Relaxed surfaces of Al2SnS4 (Pccn)

Miller indices refer to the conventional cell with roughly a = 5.9 Å, b = 10.3 Å, c = 10.6 Å. A slab's termination, or an adsorbate's site, needn't be the most stable one. Unless it was free, the lattice is the bulk crystal's, which may come from another functional.

A (001) slab (8 Al, 16 S and 4 Sn atoms), relaxed in r2SCAN+rVV10:
28
Lattice="5.9087 0 0 0 10.4115 0 0 0 23.8779" pbc="T T F"
Sn 1.477 2.603 7.283
S 0.123 0.077 7.563
S 2.831 5.129 7.563
Al 4.474 0.072 9.161
Al 4.39 5.134 9.161
S 5.811 6.915 9.225
S 3.052 8.702 9.225
S 2.872 1.684 9.32
S 0.082 3.522 9.32
Al 1.501 5.343 9.383
Al 1.453 10.274 9.383
S 3.056 5.259 10.996
S 5.807 10.358 10.996
Sn 4.432 7.809 11.393
Sn 1.477 2.603 12.485
S 2.852 0.054 12.882
S 0.102 5.152 12.882
Al 4.407 0.137 14.495
Al 4.456 5.068 14.495
S 3.037 6.889 14.558
S 5.826 8.728 14.558
S 0.097 1.709 14.653
S 2.857 3.497 14.653
Al 1.435 5.278 14.717
Al 1.519 10.34 14.717
S 5.786 5.282 16.315
S 3.077 10.335 16.315
Sn 4.432 7.809 16.594

A (010) slab (16 Al, 32 S and 8 Sn atoms), relaxed in r2SCAN+rVV10:
56
Lattice="10.5362 0 0 0 11.8174 0 0 0 24.6915" pbc="T T F"
Sn 2.642 1.482 7.675
Sn 7.91 7.381 7.675
S 0.043 0.143 7.976
S 5.221 2.809 7.977
S 10.489 6.054 7.977
S 5.311 8.72 7.976
Al 5.251 10.302 9.548
Al 10.519 10.379 9.548
Al 5.281 4.394 9.55
Al 0.013 4.469 9.55
S 3.558 0.053 9.681
S 1.706 2.901 9.677
S 6.974 5.962 9.677
S 8.826 8.81 9.681
Al 5.361 1.472 9.798
Al 10.442 1.479 9.793
S 8.841 3.036 9.803
S 3.573 5.827 9.803
Al 0.093 7.392 9.798
Al 5.174 7.384 9.793
S 1.694 8.946 9.802
S 6.962 11.734 9.802
S 5.402 3.055 11.406
S 0.134 5.808 11.406
S 5.131 8.964 11.405
S 10.399 11.716 11.405
Sn 3.224 4.432 12.346
Sn 8.492 4.432 12.346
Sn 2.038 10.34 12.346
Sn 7.306 10.34 12.346
S 0.134 3.055 13.286
S 5.402 5.808 13.286
S 10.399 8.964 13.286
S 5.131 11.716 13.286
Al 0.093 1.472 14.894
Al 5.174 1.479 14.899
S 3.573 3.036 14.888
S 8.841 5.827 14.888
Al 5.361 7.392 14.894
Al 10.442 7.384 14.899
S 6.962 8.946 14.89
S 1.694 11.734 14.89
S 8.826 0.053 15.011
S 6.974 2.901 15.014
S 1.706 5.962 15.014
S 3.558 8.81 15.011
Al 0.013 4.394 15.141
Al 5.281 4.469 15.141
Al 10.519 10.302 15.143
Al 5.251 10.379 15.143
S 5.311 0.143 16.715
S 10.489 2.809 16.714
S 5.221 6.054 16.714
S 0.043 8.72 16.715
Sn 7.91 1.482 17.016
Sn 2.642 7.381 17.016

A (011) slab (16 Al, 32 S and 8 Sn atoms), relaxed in r2SCAN+rVV10:
56
Lattice="5.9087 0 0 0 14.8125 0 0 0 27.8605" pbc="T T F"
S 5.876 12.094 7.092
S 3.093 2.369 7.191
S 0.129 4.888 7.16
S 2.817 9.554 7.227
Al 4.394 10.839 8.144
Al 1.514 3.55 8.292
Al 4.492 3.791 8.308
Al 1.407 10.933 8.308
Sn 4.304 0.333 8.599
Sn 1.513 7.229 8.764
S 5.863 2.391 9.533
S 2.922 4.855 9.532
S 2.991 12.136 9.482
S 5.827 9.731 9.594
S 5.805 13.473 10.801
S 2.948 1.047 10.871
S 0.13 6.031 10.944
S 2.869 8.44 10.926
Sn 4.379 11.161 11.557
Al 4.444 7.21 11.974
Al 1.507 14.462 12.018
Al 4.44 14.712 12.147
Al 1.484 7.267 12.294
Sn 1.393 3.298 12.395
S 3.018 13.369 13.236
S 0.134 1.009 13.257
S 5.805 8.449 13.343
S 3.053 6.05 13.365
S 2.851 2.264 14.517
S 0.098 4.663 14.495
S 3.089 9.703 14.604
S 0.063 12.156 14.625
Sn 4.347 7.415 15.465
Al 4.438 3.445 15.566
Al 1.486 10.813 15.713
Al 4.461 11.063 15.842
Al 1.489 3.503 15.886
Sn 1.424 14.364 16.304
S 5.823 2.273 16.935
S 3.085 4.682 16.917
S 5.903 9.665 16.99
S 2.851 12.052 17.06
S 2.873 0.981 18.267
S 5.876 5.858 18.329
S 2.908 8.322 18.328
S 0.036 13.389 18.379
Sn 4.467 3.483 19.096
Sn 1.35 10.38 19.262
Al 1.538 6.921 19.553
Al 4.468 7.162 19.568
Al 4.361 14.592 19.553
Al 1.439 14.686 19.716
S 5.772 1.158 20.634
S 3.084 5.824 20.701
S 0.139 8.344 20.669
S 2.922 13.431 20.769

A (101) slab (24 Al, 48 S and 12 Sn atoms), relaxed in r2SCAN+rVV10 with the first 36 atoms held:
84
Lattice="10.4115 0 0 0 12.08 0 0 0 29.8027" pbc="T T F"
S 5.252 7.837 11.794
S 5.252 1.708 11.953
Al 0.113 11.528 12.294
Al 5.093 11.544 12.265
Al 10.298 5.65 12.384
Al 5.319 5.666 12.355
S 0.046 3.406 12.696
S 0.046 9.357 12.856
Sn 7.809 1.425 13.383
S 3.504 4.929 13.545
S 6.908 10.914 13.514
S 6.908 4.78 13.681
S 3.504 10.875 13.712
Sn 2.603 8.284 13.842
S 10.365 0.352 14.37
S 10.365 6.303 14.53
Al 0.113 4.059 14.842
Al 5.093 4.043 14.87
Al 10.298 10.261 14.932
Al 5.319 10.245 14.961
S 5.16 8.001 15.273
S 5.16 1.872 15.432
Sn 7.809 6.02 15.96
S 8.709 3.429 16.091
S 1.702 9.524 16.122
S 1.702 3.39 16.289
S 8.709 9.375 16.258
Sn 2.603 0.799 16.419
S 5.252 4.947 16.947
S 5.252 10.898 17.107
Al 0.113 8.638 17.447
Al 5.093 8.654 17.419
Al 5.319 2.776 17.509
Al 10.298 2.76 17.538
S 0.046 0.516 17.85
S 0.046 6.467 18.009
S 0.212 0.089 7.823
S 10.236 6.082 7.776
S 3.39 7.516 8.276
S 7.087 1.627 8.413
S 3.604 1.733 8.432
S 6.891 7.926 8.519
Sn 2.081 10.45 8.748
Sn 8.306 4.377 8.823
Al 1.425 6.984 9.14
Al 8.983 7.379 9.11
Al 9.071 1.034 9.192
Al 1.555 1.377 9.155
S 10.32 2.918 9.54
Al 5.078 6.994 9.64
S 0.19 8.883 9.603
Al 5.337 1.062 9.729
S 5.254 10.834 10.148
S 5.165 4.801 10.271
S 1.886 0.008 10.981
S 8.554 6.153 11.014
Sn 7.346 9.34 11.002
S 8.664 0.039 11.17
S 1.77 6.141 11.199
Sn 2.759 3.667 11.333
Sn 7.964 10.637 18.469
S 3.458 2.185 18.632
S 6.975 8.163 18.604
S 7.092 2.216 18.821
Sn 2.14 4.964 18.801
S 3.348 8.151 18.789
S 10.37 9.503 19.531
S 0.048 3.47 19.654
Al 0.131 1.163 20.074
S 5.396 5.421 20.199
Al 10.284 7.31 20.163
S 5.115 11.386 20.262
Al 6.761 0.847 20.648
Al 3.865 1.19 20.611
Al 3.777 6.925 20.692
Al 6.631 7.32 20.663
Sn 3.1 9.927 20.98
Sn 7.287 3.854 21.055
S 1.686 6.378 21.283
S 8.81 0.491 21.37
S 1.881 0.597 21.389
S 8.596 6.788 21.527
S 5.418 2.135 21.979
S 5.031 8.222 22.027

A (101) slab (32 Al, 64 S and 16 Sn atoms), relaxed in r2SCAN+rVV10 with the first 36 atoms held:
112
Lattice="10.4115 0 0 0 12.08 0 0 0 34.9563" pbc="T T F"
S 10.365 0.352 14.37
S 10.365 6.303 14.53
Al 0.113 4.059 14.842
Al 5.093 4.043 14.87
Al 10.298 10.261 14.932
Al 5.319 10.245 14.961
S 5.16 8.001 15.273
S 5.16 1.872 15.432
Sn 7.809 6.02 15.96
S 8.709 3.429 16.091
S 1.702 9.524 16.122
S 1.702 3.39 16.289
S 8.709 9.375 16.258
Sn 2.603 0.799 16.419
S 5.252 4.947 16.947
S 5.252 10.898 17.107
Al 0.113 8.638 17.447
Al 5.093 8.654 17.419
Al 5.319 2.776 17.509
Al 10.298 2.76 17.538
S 0.046 0.516 17.85
S 0.046 6.467 18.009
Sn 7.809 10.615 18.537
S 3.504 2.039 18.699
S 6.908 8.023 18.668
S 6.908 1.89 18.834
S 3.504 7.985 18.865
Sn 2.603 5.394 18.996
S 10.365 9.542 19.524
S 10.365 3.413 19.684
Al 0.113 1.169 19.995
Al 5.093 1.153 20.024
Al 5.319 7.354 20.114
Al 10.298 7.37 20.086
S 5.16 5.111 20.426
S 5.16 11.062 20.586
S 0.257 0.106 7.812
S 10.145 6.162 7.797
S 7.127 1.533 8.317
S 3.299 7.505 8.269
S 3.624 1.818 8.398
S 6.817 7.98 8.519
Sn 2.068 10.422 8.723
Sn 8.349 4.399 8.778
Al 1.587 1.41 9.131
Al 9.09 1.018 9.181
Al 1.35 6.999 9.19
Al 8.883 7.461 9.158
Al 5.371 1.059 9.635
S 10.327 2.915 9.557
Al 5.018 7.086 9.63
S 0.146 8.922 9.64
S 5.201 10.889 10.211
S 5.2 4.883 10.275
S 1.978 0.033 10.956
S 8.479 6.131 11.006
S 8.746 0.044 11.186
S 1.71 6.085 11.2
Sn 7.242 9.48 11.173
Sn 3.004 3.649 11.263
S 5.323 1.826 11.801
S 5.06 7.931 11.785
Al 10.228 5.569 12.328
Al 0.24 11.531 12.258
Al 4.977 11.74 12.304
Al 5.378 5.77 12.362
S 10.386 3.325 12.761
S 0.066 9.367 12.888
Sn 8.078 1.637 13.383
S 3.553 4.959 13.538
S 6.837 11.012 13.513
S 6.914 4.804 13.697
Sn 2.507 8.288 13.824
S 3.484 10.924 13.772
Sn 7.712 3.126 21.132
S 8.69 0.489 21.184
S 1.708 6.61 21.259
S 1.631 0.402 21.444
S 8.759 6.454 21.418
Sn 2.872 9.777 21.573
S 5.272 2.047 22.069
S 5.18 8.089 22.195
Al 0.172 5.644 22.594
Al 5.023 5.845 22.628
Al 10.183 11.754 22.652
Al 5.445 11.963 22.698
S 10.265 3.483 23.172
S 0.118 9.588 23.156
Sn 8.21 7.765 23.693
Sn 2.036 1.933 23.783
S 6.915 5.329 23.756
S 3.541 11.37 23.77
S 3.273 5.282 23.951
S 7.184 11.381 24
S 10.407 0.525 24.745
S 10.406 6.531 24.682
S 5.352 2.492 25.316
Al 10.223 4.328 25.327
Al 0.165 10.355 25.322
S 5.121 8.499 25.4
Al 3.677 3.953 25.799
Al 6.556 4.415 25.766
Al 6.793 10.004 25.825
Al 3.885 10.396 25.776
Sn 7.274 0.992 26.234
Sn 3.144 7.015 26.178
S 1.611 3.434 26.437
S 8.83 9.596 26.558
S 1.921 9.881 26.64
S 8.504 3.908 26.687
S 5.462 11.307 27.145
S 4.94 5.252 27.159

A (102) slab (24 Al, 48 S and 12 Sn atoms), relaxed in r2SCAN+rVV10 with the first 32 atoms held:
84
Lattice="10.4115 0 0 0 15.8324 0 0 0 26.1564" pbc="T T F"
S 3.504 0.489 11.072
S 1.702 8.405 11.072
S 6.908 0.304 11.152
S 8.709 8.22 11.152
S 0.046 4.9 11.861
S 5.16 12.816 11.861
Al 0.113 7.136 12.037
Al 5.093 7.161 12.015
Al 0.113 15.077 12.015
Al 5.093 15.052 12.037
Sn 2.603 3.564 12.445
Sn 2.603 11.48 12.445
S 10.365 1.467 12.451
S 5.252 9.383 12.451
S 6.908 6.157 12.991
S 8.709 14.074 12.991
S 3.504 6.057 13.165
S 1.702 13.973 13.165
Sn 7.809 0.734 13.711
S 5.16 2.831 13.706
Sn 7.809 8.651 13.711
S 0.046 10.747 13.706
Al 5.319 5.054 14.141
Al 10.298 5.078 14.119
Al 5.319 12.995 14.119
Al 10.298 12.97 14.141
S 10.365 7.315 14.295
S 5.252 15.231 14.295
S 1.702 3.994 15.004
S 3.504 11.911 15.004
S 8.709 3.81 15.084
S 6.908 11.726 15.084
S 2.46 4.304 6.943
S 2.746 12.22 6.943
S 4.895 1.406 7.921
S 0.311 9.322 7.921
Al 0.656 3.964 8.261
Al 4.549 11.88 8.261
Al 3.654 3.224 8.464
S 10.19 5.997 8.521
Al 1.552 11.14 8.464
S 5.427 13.914 8.521
Sn 2.025 7.395 8.555
Sn 3.181 15.312 8.555
S 9.074 2.784 8.749
S 6.543 10.7 8.749
S 1.778 2.671 9.716
S 3.428 10.587 9.716
S 5.206 7.21 9.781
S -0.001 15.126 9.781
Sn 8.287 5.051 10.048
Sn 7.33 12.967 10.048
Al 10.289 1.464 10.164
Al 5.307 1.606 10.17
S 4.976 3.817 10.239
Al 5.328 9.38 10.164
Al 10.31 9.523 10.17
S 0.23 11.733 10.239
S 10.182 0.481 15.918
S 5.435 8.397 15.918
Al 0.101 2.692 15.987
Al 5.083 2.834 15.992
Al 5.105 10.608 15.987
Al 0.123 10.75 15.992
Sn 2.124 7.164 16.109
Sn 3.081 15.08 16.109
S 6.983 1.628 16.44
S 5.205 5.005 16.375
S 8.634 9.544 16.44
S 0.001 12.921 16.375
S 3.868 1.514 17.407
S 1.337 9.43 17.407
Sn 8.387 4.819 17.601
S 0.221 6.217 17.635
Sn 7.231 12.735 17.601
S 4.985 14.133 17.635
Al 8.859 1.074 17.692
Al 6.758 8.99 17.692
Al 5.862 0.335 17.896
Al 9.755 8.251 17.896
S 10.101 2.893 18.235
S 5.517 10.809 18.235
S 7.952 7.91 19.213
S 7.665 15.827 19.213

A (112) slab (24 Al, 48 S and 12 Sn atoms), relaxed in r2SCAN+rVV10 with the first 28 atoms held:
84
Lattice="11.9713 0 0 5.8328 14.7188 0 0 0 24.276" pbc="T T F"
S 6.055 8.968 10.819
S 3.074 6.571 10.87
S 12.041 9.013 10.863
S 9.05 6.428 11.016
Al 6.974 1.167 11.184
Al 9.874 8.507 11.204
Al 0.989 1.3 11.313
Al 3.889 8.639 11.333
S 4.705 0.988 11.455
S 10.691 1.033 11.499
S 7.511 3.345 11.535
S 1.696 3.425 11.453
Sn 4.604 3.709 11.81
Sn 7.52 11.069 11.81
Sn 10.59 4.381 12.466
Sn 13.506 11.741 12.466
S 10.598 12.105 12.741
S 16.413 12.025 12.823
S 7.419 14.417 12.777
S 13.404 14.462 12.821
Al 14.221 6.811 12.943
Al 17.121 14.15 12.963
Al 8.235 6.943 13.072
Al 11.136 14.283 13.092
S 9.06 9.022 13.26
S 6.069 6.437 13.413
S 15.036 8.879 13.407
S 12.055 6.482 13.457
S 6.179 10.293 7.211
S 9.206 12.681 7.249
S 12.235 10.244 7.44
S 4.348 7.303 7.595
S 15.339 12.744 7.609
S 10.395 7.289 7.675
S 7.554 4.783 7.933
S 13.545 4.751 7.895
Al 7.652 11.58 8.289
Al 9.614 5.415 8.382
Sn 12.765 7.763 8.429
Sn 6.656 7.855 8.413
Al 13.684 11.597 8.523
Sn 10.026 14.656 8.471
Al 3.533 5.559 8.56
Al 4.774 11.296 8.673
Sn 10.342 0.515 8.82
S 7.718 1.013 9.039
S 1.683 0.95 9.123
S 4.479 3.581 9.143
Al 2.217 3.146 9.267
S 10.453 3.546 9.256
Al 8.187 3.234 9.381
Al 11.233 10.64 9.424
S 9.044 10.13 9.682
S 15.097 10.254 9.808
S 6.282 12.59 9.765
S 12.141 12.661 9.793
S 5.969 2.789 14.483
S 11.828 2.86 14.511
S 3.013 5.196 14.468
S 9.066 5.32 14.594
Al 6.877 4.81 14.852
Al 9.923 12.216 14.895
S 7.657 11.905 15.02
Al 15.893 12.304 15.009
S 13.63 11.869 15.133
S 10.392 14.437 15.237
S 16.427 14.5 15.153
Sn 1.935 0.216 15.456
Al 13.335 4.154 15.603
Al 14.577 9.892 15.716
Sn 8.084 0.794 15.805
Al 4.426 3.853 15.753
Sn 5.344 7.687 15.847
Sn 11.453 7.595 15.863
Al 8.496 10.035 15.894
Al 10.458 3.87 15.987
S 10.556 10.667 16.343
S 4.565 10.699 16.381
S 7.714 8.161 16.601
S 2.771 2.706 16.667
S 13.762 8.147 16.681
S 5.875 5.206 16.837
S 8.904 2.769 17.027
S 11.931 5.157 17.065
